Relaxed structures: amorphous Hf52Al39Zr9 oxynitride with 41% N

A learned potential made each cell by melting and quenching, and DFT then relaxed it at 0 K.

A cell of the glass, with its volume free (Al15Hf21N25O35Zr4), relaxed in r2SCAN+rVV10:
100
Lattice="10.9017 0 0 0 10.9017 0 0 0 10.9017" pbc="T T T"
Al 8.904 2.451 0.062
O 7.478 1.446 0.187
O 0.027 5.737 0.422
O 8.461 6.844 0.612
O 1.677 9.069 0.825
Hf 3.909 5.248 0.894
O 2.351 0.622 1.045
Al 10.797 9.082 0.958
Hf 3.846 9.983 1.055
N 9.256 10.148 1.077
N 5.716 9.051 1.187
N 5.12 0.799 1.315
Zr 7.058 10.529 1.254
N 9.147 3.76 1.351
N 5.507 6.334 1.354
O 2.28 6.014 1.724
N 1.175 2.902 1.842
Hf 3.629 2.078 1.926
Hf 0.343 4.848 2.107
N 4.387 3.901 2.327
Al 8.984 7.106 2.256
N 10.584 8.108 2.499
O 3.582 8.562 2.507
Hf 1.797 7.705 2.81
Hf 5.568 7.842 2.859
O 7.701 8.077 2.972
Al 8.518 4.121 3.069
Al 1 1.605 3.189
N 9.49 5.658 3.241
Hf 9.374 9.888 3.244
O 7.563 0.034 3.298
O 2.721 1.268 3.558
N 0.066 0.141 3.713
O 6.968 4.426 4.007
Hf 4.963 4.676 4.055
N 1.167 5.76 4.091
N 4.626 6.643 4.427
O 5.574 9.355 4.428
Al 6.346 0.035 4.607
O 0.774 2.658 4.748
O 9.011 3.259 4.719
N 1.944 8.475 4.767
N 5.262 1.476 5.024
O 3.305 3.832 4.956
Al 1.565 4.208 4.996
Hf 9.969 6.839 4.961
N 9.625 8.939 5.139
Hf 3.351 1.823 5.411
Hf 0.754 10.004 5.439
Al 10.146 2.287 5.626
Al 7.86 4.389 5.63
Hf 2.244 6.71 5.737
Zr 4.982 8.146 6.024
N 8.505 6.04 6.115
O 7.189 0.115 6.227
O 9.972 0.647 6.24
O 2.135 0.399 6.356
O 0.42 7.077 6.555
O 1.519 4.713 6.693
Zr 8.784 9.8 6.813
Hf 6.026 1.774 6.965
N 6.969 3.556 6.974
N 3.73 6.881 7.086
O 6.673 8.285 7.198
O 4.366 9.782 7.151
O 10.475 2.828 7.312
N 3.877 2.275 7.415
O 0.106 9.686 7.432
Al 7.824 6.903 7.617
Al 0.425 4.226 7.983
O 9.036 8.132 8.055
Hf 3.331 0.357 8.166
Hf 10.709 0.906 8.263
Zr 0.05 7.617 8.418
Al 7.09 4.267 8.667
O 9.026 10.876 8.712
N 5.589 0.757 8.795
O 10.468 5.579 8.752
Hf 3.501 3.71 8.915
Al 3.512 7.089 8.853
Hf 5.647 9.553 8.882
O 1.974 7.986 9.094
O 1.473 3.412 9.162
N 7.453 6.003 9.18
N 1.524 0.371 9.261
O 5.594 3.687 9.444
O 5.029 7.679 9.5
O 8.411 3.539 9.63
O 3.404 5.562 9.745
N 3.755 9.963 9.894
Al 1.896 9.553 9.98
O 10.592 8.915 10.086
N 7.269 9.271 10.099
Al 8.983 9.786 10.118
O 10.363 1.786 10.206
Hf 5.607 1.891 10.441
Hf 9.188 5.27 10.479
N 3.537 2.755 10.711
Hf 1.429 2.013 10.798
Hf 6.578 7.337 10.768

A cell of the glass, with its volume free (Al16Hf21N24O36Zr3), relaxed in r2SCAN+rVV10:
100
Lattice="10.63 0 0 0 10.63 0 0 0 10.63" pbc="T T T"
O 0.808 10.351 0.062
O 8.731 10.15 0.175
O 8.524 7.57 0.479
O 7.35 3.721 0.655
O 3.271 8.801 0.675
Zr 6.492 0.716 0.842
Hf 8.382 5.456 0.964
O 3.004 0.883 1.061
O 6.038 9.487 1.133
Al 3.795 2.413 1.266
Hf 9.608 0.902 1.369
O 6.51 6.269 1.406
Zr 0.954 3.559 1.633
Al 1.119 6.755 1.575
N 10.459 5.366 1.73
Hf 4.446 5.737 1.795
O 5.335 1.989 1.946
N 0.339 8.426 1.894
Hf 7.153 8.124 2.004
N 2.974 3.839 2.132
Hf 1.626 10.239 2.072
N 7.91 1.559 2.242
N 0.688 1.538 2.303
Al 3.71 8.448 2.368
N 2.718 6.812 2.629
Hf 6.821 3.335 2.695
O 8.541 9.759 2.838
O 8.256 4.673 2.926
O 5.196 7.706 2.96
O 5.201 4.518 3.283
N 3.242 9.825 3.451
Al 9.885 5.078 3.627
Hf 9.906 8.569 3.734
O 0.338 3.662 3.766
Al 3.574 4.004 3.927
N 0.56 10.17 3.878
N 7.753 7.513 4.044
O 6.058 10.289 4.023
Hf 7.845 0.672 4.199
O 0.136 6.625 4.221
Al 1.983 6.669 4.367
Hf 0.788 1.614 4.465
O 6.771 2.359 4.561
O 3.702 2.481 4.703
Hf 4.268 0.524 4.781
Hf 5.943 8.324 4.783
Al 1.956 9.597 4.887
O 2.788 5.213 5.051
O 8.995 4.93 5.244
N 9.562 1.479 5.28
Al 7.491 5.998 5.504
N 2.39 0.51 5.717
N 1.91 7.974 5.704
O 9.759 9.111 5.804
O 6.34 4.614 6.038
O 1.189 2.898 6.123
O 5.873 6.883 6.071
N 4.678 9.404 6.231
O 7.51 10.585 6.237
Al 6.525 2.888 6.285
Hf 9.899 3.54 6.379
Al 9.335 0.074 6.552
Hf 10.405 7.355 6.719
Al 2.433 5.324 6.884
O 8.385 6.783 6.881
N 5.215 1.696 6.991
Hf 2.834 2.169 6.993
Al 3.264 8.34 6.962
O 8.087 2.94 7.152
N 0.6 5.467 7.167
Hf 5.88 10.373 7.533
Hf 5.245 5.488 7.634
N 3.453 6.679 7.711
N 3.464 4.054 7.78
N 9.745 0.476 8.247
O 10.173 3.361 8.421
O 2.792 9.086 8.535
O 6.167 3.805 8.623
N 10.082 7.747 8.631
O 7.324 9.273 8.613
N 1.96 1.539 8.702
Hf 7.983 7.264 8.811
Al 5.377 2.185 8.917
O 6.127 6.688 8.887
Al 0.166 1.75 9.016
Al 8.294 0.038 9.173
O 4.774 0.351 9.246
Hf 8.101 3.307 9.233
Hf 0.189 5.399 9.197
N 7.067 1.401 9.568
Al 3.214 4.151 9.636
N 8.773 5.314 9.561
Zr 2.818 0.086 9.771
Hf 3.099 7.343 9.752
O 4.216 2.78 10.208
O 1.507 4.081 10.228
N 1.215 6.948 10.346
N 3.941 5.635 10.504
Hf 10.385 8.615 10.501
O 9.892 2.274 10.598

A cell of the glass, with its volume free (Al15Hf21N25O35Zr4), relaxed in r2SCAN+rVV10:
100
Lattice="10.7439 0 0 0 10.7439 0 0 0 10.7439" pbc="T T T"
N 10.705 5.054 0.034
O 3.847 2.644 0.142
N 0.198 8.505 0.103
N 6.268 10.63 0.301
O 9.435 0.153 0.416
O 5.58 7.967 0.599
Hf 7.366 6.768 0.82
O 2.672 7.864 0.756
N 2.624 5.324 0.934
Hf 7.621 1.368 0.99
N 1.246 2.518 1.046
Hf 0.846 6.626 1.027
N 9.274 2.681 1.196
Al 9.215 4.507 1.154
O 5.599 5.385 1.156
O 6.335 2.933 1.335
Al 10.407 9.744 1.39
Hf 4.119 6.708 1.628
Zr 2.821 1.057 1.773
O 1.18 10.493 1.889
Hf 6.075 9.634 2.17
N 4.183 10.353 2.272
Al 10.618 2.329 2.385
N 9.065 5.862 2.376
O 7.299 7.95 2.5
Zr 2.231 4.263 2.646
O 7.301 0.497 2.693
Hf 5.457 3.886 2.882
N 3.646 2.747 2.96
O 10.027 9.294 3.028
N 1.036 6.195 3.091
O 0.327 3.719 3.359
N 3.85 5.391 3.541
O 4.232 7.782 3.533
O 10.442 1.14 3.627
Al 7.997 6.78 3.62
Al 10.259 5.264 3.737
Al 0.835 10.33 3.718
O 2.283 0.717 3.981
N 6.695 5.514 3.999
N 6.494 2.818 4.215
O 5.956 9.732 4.242
Hf 3.835 9.799 4.218
Hf 2.267 6.944 4.476
N 1.937 8.906 4.502
Al 3.283 2.052 4.609
Al 9.224 9.274 4.604
Hf 6.664 0.858 4.835
Hf 5.087 6.288 4.945
N 8.689 7.639 5.048
O 4.501 0.868 5.097
O 8.416 10.718 5.154
Al 9.845 1.054 5.305
Hf 7.453 4.105 5.394
N 9.572 4.929 5.427
O 10.698 10.128 5.377
O 8.85 2.484 5.819
O 3.113 3.144 5.942
O 1.016 6.928 6.116
O 3.37 6.159 6.236
O 4.256 9.085 6.243
O 0.396 1.671 6.441
N 5.822 4.954 6.495
Hf 9.622 6.776 6.591
Zr 1.271 9.053 6.629
N 6.445 1.247 6.909
Hf 10.342 3.435 6.908
Hf 4.562 0.436 7.11
O 2.372 0.033 7.202
Hf 4.19 3.948 7.414
Al 1.984 6.235 7.596
N 10.253 8.506 7.619
O 0.17 5.322 7.831
O 8.138 5.937 7.832
Al 1.287 1.182 7.919
Al 4.203 8.396 7.863
Al 6.354 5.854 8.047
Al 7.591 1.563 8.32
O 4.152 2.057 8.296
O 5.663 7.468 8.296
N 2.44 7.964 8.345
O 2.813 4.919 8.531
N 9.101 2.914 8.603
N 4.749 9.988 8.783
O 7.974 10.546 8.819
N 1.112 2.713 8.867
O 0.401 0.129 9.137
O 5.554 4.634 9.081
Hf 9.311 4.938 9.242
Hf 9.565 9.296 9.325
Hf 6.471 9.135 9.658
O 6.663 2.193 9.775
Hf 4.775 1.021 10.056
N 8.129 7.96 10.113
Zr 2.063 9.166 10.096
Hf 10.515 1.922 10.25
Hf 2.253 3.748 10.27
O 2.944 0.196 10.564
Al 6.281 3.945 10.557
N 7.872 4.92 10.663

A cell of the glass, with its volume free (Al17Hf21N25O36Zr3), relaxed in r2SCAN+rVV10:
102
Lattice="10.8016 0 0 0 10.8016 0 0 0 10.8016" pbc="T T T"
Hf 2.845 1.296 0.148
O 6.585 2.359 0.191
N 9.069 4.078 0.343
Hf 8.629 8.518 0.281
Hf 8.467 0.957 0.536
O 10.584 8.045 0.717
O 1.369 4.281 0.755
N 1.545 10.544 0.833
Al 2.639 9.027 0.976
Al 2.485 5.645 1.225
N 7.331 10.052 1.228
Zr 5.007 3.526 1.332
O 4.269 9.681 1.311
Hf 7.828 5.472 1.409
N 9.965 1.65 1.807
N 3.959 1.789 1.807
Hf 10.429 3.68 1.798
N 2.201 7.392 1.924
O 7.92 7.43 1.878
O 3.72 4.946 2.319
Al 0.394 7.799 2.328
Hf 0.453 0.238 2.492
N 6.396 4.577 2.709
O 9.099 4.798 2.899
O 10.421 9.346 3.021
O 5.106 7.611 3.094
Hf 6.846 8.821 3.077
Hf 4.152 0.224 3.16
O 0.803 4.645 3.308
Al 3.277 7.87 3.392
N 2.672 9.601 3.594
O 10.524 7.03 3.785
N 5.915 10.394 3.781
Hf 5.083 5.701 3.898
O 7.261 2.007 4.128
Al 7.003 3.677 4.195
O 1.091 0.985 4.254
Al 2.127 4.949 4.384
Al 9.891 8.533 4.611
N 3.159 6.433 4.652
N 8.068 8.564 4.688
O 2.727 3.353 4.841
Hf 10.003 5.276 4.756
O 4.399 1.283 4.917
O 10.017 3.126 4.989
N 5.48 4.148 5.333
Hf 6.329 0.786 5.356
O 8.074 4.487 5.404
Hf 1.868 10.086 5.445
Hf 1.011 2.478 5.597
O 5.75 6.767 5.678
O 1.011 4.844 5.846
N 0.191 9.176 5.894
Zr 4.088 2.993 6.325
O 9.831 6.446 6.428
Al 9.001 2.926 6.482
Hf 3.862 7.137 6.48
N 3.288 9.018 6.53
Hf 7.371 8.569 6.618
O 5.874 9.893 6.749
N 2.352 0.998 6.822
O 7.813 1.639 6.771
Hf 6.713 5.075 6.883
O 5.157 1.467 7.27
N 10.638 2.24 7.341
Al 1.561 5.18 7.51
N 8.636 9.831 7.52
Hf 4.012 10.6 7.531
Al 10.367 9.33 7.594
N 2.963 4.02 7.829
O 2.328 6.766 7.82
N 7.475 6.791 7.79
N 8.65 4.194 7.982
Al 8.18 0.625 8.197
Al 1.077 1.187 8.194
O 4.859 6.122 8.159
N 5.895 3.735 8.315
Hf 9.547 6.253 8.398
O 0.629 10.366 8.657
Al 10.155 3.28 8.804
N 0.409 4.828 8.897
O 10.343 8.099 8.932
Al 4.327 4.592 9.042
Hf 5.369 1.953 9.28
O 6.81 0.44 9.386
O 8.901 1.895 9.435
Al 3.046 7.285 9.391
Hf 6.334 6.84 9.502
N 4.055 0.297 9.594
O 1.337 2.196 9.698
Hf 7.595 3.798 9.761
Al 1.91 3.974 9.802
O 4.638 8.094 9.779
O 7.075 8.674 9.786
O 2.085 8.498 10.151
Al 0.455 9.328 10.184
N 3.866 3.178 10.287
O 3.073 5.705 10.258
O 8.404 6.541 10.268
Zr 5.664 9.855 10.599
O 9.637 10.272 10.642
N 6.214 5.139 10.762

A cell of the glass, with its volume free (Al15Hf21N25O35Zr4), relaxed in r2SCAN+rVV10:
100
Lattice="10.6978 0 0 0 10.6978 0 0 0 10.6978" pbc="T T T"
Al 0.317 7.981 0.079
O 5.788 5.347 0.224
O 9.42 7.215 0.233
N 6.863 8.143 0.334
Hf 10.13 0.024 0.741
N 0.331 4.095 0.709
O 2.931 1.336 0.766
O 8.174 10.539 0.91
Hf 6.935 1.464 0.979
O 1.327 6.84 1.036
Al 6.272 6.694 1.292
Hf 1.296 2.341 1.439
Hf 4.568 4.251 1.395
O 10.451 8.935 1.632
O 5.358 10.293 1.622
O 2.862 5.213 1.705
Hf 8.571 8.185 1.894
Al 4.151 0.855 1.954
N 5.208 2.372 1.988
O 7.789 6.354 2.217
O 2.724 9.138 2.219
N 0.395 0.78 2.325
N 4.976 7.256 2.419
Hf 2.864 7.18 2.511
Hf 0.689 5.093 2.589
O 7.811 1.855 2.843
Al 1.697 10.294 3.004
O 5.959 4.644 3.079
N 1.714 3.302 3.266
O 3.097 0.767 3.389
Hf 5.654 9.018 3.422
N 7.711 9.444 3.41
N 9.911 4.356 3.697
N 1.343 6.649 3.835
Hf 6.203 2.734 3.879
Al 5.399 6.064 3.97
O 9.41 7.515 4.032
Zr 8.324 5.395 4.233
O 3.695 6.027 4.239
Hf 8.243 0.47 4.322
O 6.129 0.662 4.39
Al 2.838 2.239 4.37
N 6.599 7.293 4.544
O 1.084 9.536 4.472
Al 0.352 3.166 4.683
Al 0.346 7.882 4.737
O 4.408 2.892 4.956
Al 8.095 8.355 4.986
O 9.841 1.81 5.138
O 4.825 9.271 5.221
N 7.501 3.591 5.283
O 9.463 9.732 5.562
N 1.671 1.895 5.73
Hf 2.325 5.933 5.683
O 5.657 5.376 5.821
O 0.896 4.408 5.94
Hf 0.666 0.12 6.035
Al 5.985 10.53 6.032
Al 8.561 2.407 6.229
N 8.809 5.926 6.214
Al 4.808 3.896 6.381
Hf 5.657 7.49 6.428
N 7.584 0.904 6.509
N 0.979 7.342 6.499
N 7.066 9.001 6.477
O 3.628 7.274 6.772
N 3.322 4.56 7.193
O 5.034 0.648 7.273
Zr 7.443 4.814 7.274
Hf 1.862 3.234 7.458
N 1.935 9.97 7.45
Zr 10.297 6.259 7.614
Hf 8.605 9.825 7.576
O 10.299 0.468 7.787
Al 3.511 0.106 7.943
O 8.643 3.019 7.863
N 5.772 3.505 7.937
Hf 2.363 8.042 8.095
N 6.302 6.445 8.227
N 9.195 8.007 8.254
Hf 6.689 1.717 8.404
N 2.548 1.53 8.688
N 0.643 4.385 8.7
Al 1.018 0.364 8.924
Hf 4.737 5.173 8.976
O 4.062 9.357 8.985
O 7.245 10.33 9.013
O 8.714 5.247 9.1
O 0.916 7.08 9.277
O 3.344 6.538 9.445
Hf 7.937 7.109 9.495
Hf 9.786 3.533 9.772
Al 3.733 2.042 9.996
N 5.425 1.19 10.083
O 0.653 9.691 10.081
O 0.109 1.598 10.244
Zr 5.684 9.705 10.191
O 7.932 2.47 10.303
N 3.564 3.862 10.27
Hf 1.829 5.332 10.294

A cell of the glass, with its volume free (Al16Hf20N24O36Zr4), relaxed in r2SCAN+rVV10:
100
Lattice="10.5 0 0 0 10.5 0 0 0 10.5" pbc="T T T"
O 8.05 7.648 0.061
Al 6.886 9.103 0.072
O 9.614 5.065 0.53
Hf 10.018 7.874 0.507
O 4.166 1.886 0.588
O 1.902 0.699 0.784
Al 2.29 7.541 0.785
O 3.097 6.006 0.861
N 1.385 3.834 0.998
Hf 3.831 10.421 0.99
Al 5.691 2.737 1.211
Hf 7.702 5.863 1.18
N 9.244 2.018 1.263
Al 10.135 3.617 1.506
N 5.738 6.456 1.543
O 4.555 4.044 1.749
Hf 0.001 0.408 1.839
O 7.07 4.043 1.9
O 0.885 7.307 1.906
O 6.639 9.073 1.852
O 3.18 8.531 2.041
O 9.569 9.146 2.257
O 6.455 1.761 2.48
Hf 2.624 4.762 2.456
Al 5.561 5.069 2.845
Hf 5.077 7.966 2.841
N 8.419 6.788 2.904
N 4.448 10.418 2.921
O 9.835 3.836 3.25
Hf 8.166 2.595 3.39
O 2.369 3.171 3.501
O 4.001 5.951 3.531
Hf 7.757 9.508 3.489
N 1.182 0.612 3.613
O 9.081 0.716 3.619
Zr 10.273 7.389 3.686
Al 5.371 1.224 3.752
O 1.328 5.699 3.905
Hf 2.683 9.756 3.9
N 6.537 4.879 4.4
N 6.396 8.237 4.464
O 4.704 2.642 4.553
Al 0.093 4.545 4.736
O 3.941 8.233 4.706
N 6.677 0.467 4.83
N 1.241 8.514 4.832
O 9.092 8.787 4.847
Hf 7.578 6.532 4.887
Hf 2.574 6.83 5.147
Hf 10.408 10.35 5.133
Zr 2.524 2.274 5.201
O 8.469 2.772 5.339
N 9.611 6.042 5.331
N 3.504 0.247 5.57
Hf 5.287 9.636 5.746
Hf 5.38 4.027 5.833
N 1.087 3.713 6.048
O 4.179 5.684 6.237
O 1.212 1.073 6.431
Hf 7.482 1.389 6.524
N 9.286 0.473 6.894
O 3.694 3.037 6.895
N 1.75 6.545 7.024
O 6.628 6.613 6.983
Al 2.519 0.043 7.146
Hf 10.178 6.286 7.278
O 4.289 8.579 7.329
N 6.421 3.156 7.368
Al 4.926 6.886 7.445
N 5.927 0.31 7.538
Zr 0.014 2.634 7.601
Hf 2.732 4.708 7.701
O 9.186 4.651 7.804
O 1.436 9.297 7.972
N 9.033 7.789 8.071
Al 7.664 4.007 8.518
Zr 9.483 9.716 8.504
Hf 5.051 1.987 8.581
Al 2.238 7.602 8.558
N 3.373 0.586 8.738
Al 7.406 7.006 8.673
Al 4.971 9.63 8.67
O 8.678 2.469 8.796
N 1.22 3.962 8.83
N 3.787 6.368 8.785
O 0.853 1.393 9.06
O 6.151 8.234 9.082
O 3.921 3.729 9.378
N 6.872 5.372 9.555
Al 1.677 10.259 9.596
N 0.992 6.89 9.814
O 8.014 10.387 9.899
Hf 2.277 2.519 10.148
O 2.847 8.818 10.078
O 6.503 2.363 10.154
Al 0.76 5.105 10.205
Al 8.162 1.642 10.275
Hf 4.797 5.467 10.303
O 5.408 10.125 10.342
N 0.081 9.665 10.387
